Relaxed crystal structures

Sr2SnAsF3 (P3m1), relaxed in rev-vdW-DF2:
{"group": "P3m1", "cell": {"a": 4.089, "c": 10.608}, "sites": [["Sr", "1a", 0, 0, 0], ["F", "1b", "1/3", "2/3", 0.0922], ["F", "1a", 0, 0, 0.2475], ["Sr", "1b", "1/3", "2/3", 0.3191], ["As", "1c", "2/3", "1/3", 0.5188], ["Sn", "1a", 0, 0, 0.6527], ["F", "1c", "2/3", "1/3", 0.9383]]}

Pb2BiAsF4 (P3m1), relaxed in rev-vdW-DF2:
{"group": "P3m1", "cell": {"a": 4.093, "c": 11.932}, "sites": [["Pb", "1a", 0, 0, 0], ["F", "1b", "1/3", "2/3", 0.0739], ["F", "1a", 0, 0, 0.2074], ["Pb", "1b", "1/3", "2/3", 0.2946], ["F", "1c", "2/3", "1/3", 0.3616], ["As", "1b", "1/3", "2/3", 0.5716], ["Bi", "1a", 0, 0, 0.696], ["F", "1c", "2/3", "1/3", 0.9149]]}

BaPbBiAsF4 (P3m1), relaxed in rev-vdW-DF2:
{"group": "P3m1", "cell": {"a": 4.145, "c": 12.29}, "sites": [["Ba", "1a", 0, 0, 0], ["F", "1b", "1/3", "2/3", 0.0791], ["F", "1a", 0, 0, 0.215], ["Pb", "1b", "1/3", "2/3", 0.2941], ["F", "1c", "2/3", "1/3", 0.36], ["As", "1b", "1/3", "2/3", 0.5611], ["Bi", "1a", 0, 0, 0.6805], ["F", "1c", "2/3", "1/3", 0.9107]]}

PbBiAsF2 (R3m), relaxed in rev-vdW-DF2:
{"group": "R3m", "cell": {"a": 4.116, "c": 47.352}, "sites": [["Pb", "3a", 0, 0, 0], ["F", "3a", 0, 0, 0.6844], ["F", "3a", 0, 0, 0.0516], ["Pb", "3a", 0, 0, 0.7405], ["F", "3a", 0, 0, 0.4229], ["As", "3a", 0, 0, 0.8096], ["Bi", "3a", 0, 0, 0.1738], ["As", "3a", 0, 0, 0.5591], ["Bi", "3a", 0, 0, 0.9239], ["F", "3a", 0, 0, 0.3112]]}

Pb3AsF3 (P3m1), relaxed in rev-vdW-DF2:
{"group": "P3m1", "cell": {"a": 4.176, "c": 10.501}, "sites": [["Pb", "1a", 0, 0, 0], ["F", "1b", "1/3", "2/3", 0.0846], ["F", "1a", 0, 0, 0.2402], ["Pb", "1b", "1/3", "2/3", 0.3294], ["As", "1c", "2/3", "1/3", 0.5113], ["Pb", "1a", 0, 0, 0.656], ["F", "1c", "2/3", "1/3", 0.9192]]}

TlPb2BiAsF5 (P3m1), relaxed in rev-vdW-DF2:
{"group": "P3m1", "cell": {"a": 4.115, "c": 14.975}, "sites": [["Pb", "1a", 0, 0, 0], ["F", "1b", "1/3", "2/3", 0.0541], ["F", "1a", 0, 0, 0.1648], ["Pb", "1b", "1/3", "2/3", 0.2353], ["F", "1c", "2/3", "1/3", 0.2883], ["F", "1b", "1/3", "2/3", 0.4014], ["Tl", "1c", "2/3", "1/3", 0.4685], ["As", "1b", "1/3", "2/3", 0.6618], ["Bi", "1a", 0, 0, 0.7617], ["F", "1c", "2/3", "1/3", 0.9281]]}

TlBa2BiAsF5 (P3m1), relaxed in rev-vdW-DF2:
{"group": "P3m1", "cell": {"a": 4.226, "c": 15.468}, "sites": [["Ba", "1a", 0, 0, 0], ["F", "1b", "1/3", "2/3", 0.0593], ["F", "1a", 0, 0, 0.1702], ["Ba", "1b", "1/3", "2/3", 0.2387], ["F", "1c", "2/3", "1/3", 0.2963], ["F", "1b", "1/3", "2/3", 0.4103], ["Tl", "1c", "2/3", "1/3", 0.4666], ["As", "1b", "1/3", "2/3", 0.6543], ["Bi", "1a", 0, 0, 0.7488], ["F", "1c", "2/3", "1/3", 0.9307]]}

TlBaPbBiAsF5 (P3m1), relaxed in rev-vdW-DF2:
{"group": "P3m1", "cell": {"a": 4.177, "c": 15.094}, "sites": [["Pb", "1a", 0, 0, 0], ["F", "1b", "1/3", "2/3", 0.054], ["F", "1a", 0, 0, 0.1632], ["Ba", "1b", "1/3", "2/3", 0.2375], ["F", "1c", "2/3", "1/3", 0.296], ["F", "1b", "1/3", "2/3", 0.4133], ["Tl", "1c", "2/3", "1/3", 0.4749], ["As", "1b", "1/3", "2/3", 0.6671], ["Bi", "1a", 0, 0, 0.7647], ["F", "1c", "2/3", "1/3", 0.9338]]}

TlBaPbBiAsF5 (P3m1), relaxed in rev-vdW-DF2:
{"group": "P3m1", "cell": {"a": 4.246, "c": 28.644}, "sites": [["Tl", "1a", 0, 0, 0], ["F", "1b", "1/3", "2/3", 0.0261], ["F", "1a", 0, 0, 0.0866], ["Ba", "1b", "1/3", "2/3", 0.1217], ["F", "1c", "2/3", "1/3", 0.1532], ["F", "1b", "1/3", "2/3", 0.2153], ["Pb", "1c", "2/3", "1/3", 0.2457], ["F", "1a", 0, 0, 0.2738], ["F", "1c", "2/3", "1/3", 0.3331], ["Pb", "1a", 0, 0, 0.3641], ["F", "1b", "1/3", "2/3", 0.3919], ["F", "1a", 0, 0, 0.4527], ["Ba", "1b", "1/3", "2/3", 0.4878], ["F", "1c", "2/3", "1/3", 0.5196], ["F", "1b", "1/3", "2/3", 0.5809], ["Tl", "1c", "2/3", "1/3", 0.61], ["As", "1b", "1/3", "2/3", 0.7092], ["Bi", "1a", 0, 0, 0.7594], ["As", "1c", "2/3", "1/3", 0.84], ["Bi", "1b", "1/3", "2/3", 0.8903]]}

TlBaPbBiAsF5 (Pmn21), relaxed in rev-vdW-DF2:
{"group": "Pmn2_1", "cell": {"a": 4.272, "b": 23.837, "c": 4.346}, "sites": [["F", "2a", 0, 0.0003, 0.4975], ["Pb", "2a", 0, 0.0609, -0.0024], ["F", "2a", 0, 0.1217, 0.4974], ["F", "2a", 0, 0.8774, 0.4975], ["Ba", "2a", 0, 0.8122, -0.0024], ["F", "2a", 0, 0.2542, 0.5], ["F", "2a", 0, 0.7474, 0.4974], ["Tl", "2a", 0, 0.3112, -0.0038], ["As", "2a", 0, 0.449, 0.676], ["Bi", "2a", 0, 0.5639, 0.7487]]}

TlPb2BiAsF5 (R3m), no spin, relaxed in rev-vdW-DF2:
{"group": "R3m", "cell": {"a": 4.114, "c": 44.737}, "sites": [["Tl", "3a", 0, 0, 0], ["Pb", "3a", 0, 0, 0.1764], ["Pb", "3a", 0, 0, 0.5886], ["Bi", "3a", 0, 0, 0.0967], ["As", "3a", 0, 0, 0.3965], ["F", "3a", 0, 0, 0.2312], ["F", "3a", 0, 0, 0.5275], ["F", "3a", 0, 0, 0.6439], ["F", "3a", 0, 0, 0.8184], ["F", "3a", 0, 0, 0.9392]]}

TlBaPbBiAsF5 (R3m), relaxed in rev-vdW-DF2:
{"group": "R3m", "cell": {"a": 4.176, "c": 45.118}, "sites": [["Tl", "3a", 0, 0, 0], ["Pb", "3a", 0, 0, 0.1745], ["Ba", "3a", 0, 0, 0.5873], ["Bi", "3a", 0, 0, 0.0959], ["As", "3a", 0, 0, 0.3964], ["F", "3a", 0, 0, 0.2288], ["F", "3a", 0, 0, 0.5257], ["F", "3a", 0, 0, 0.646], ["F", "3a", 0, 0, 0.8187], ["F", "3a", 0, 0, 0.9398]]}
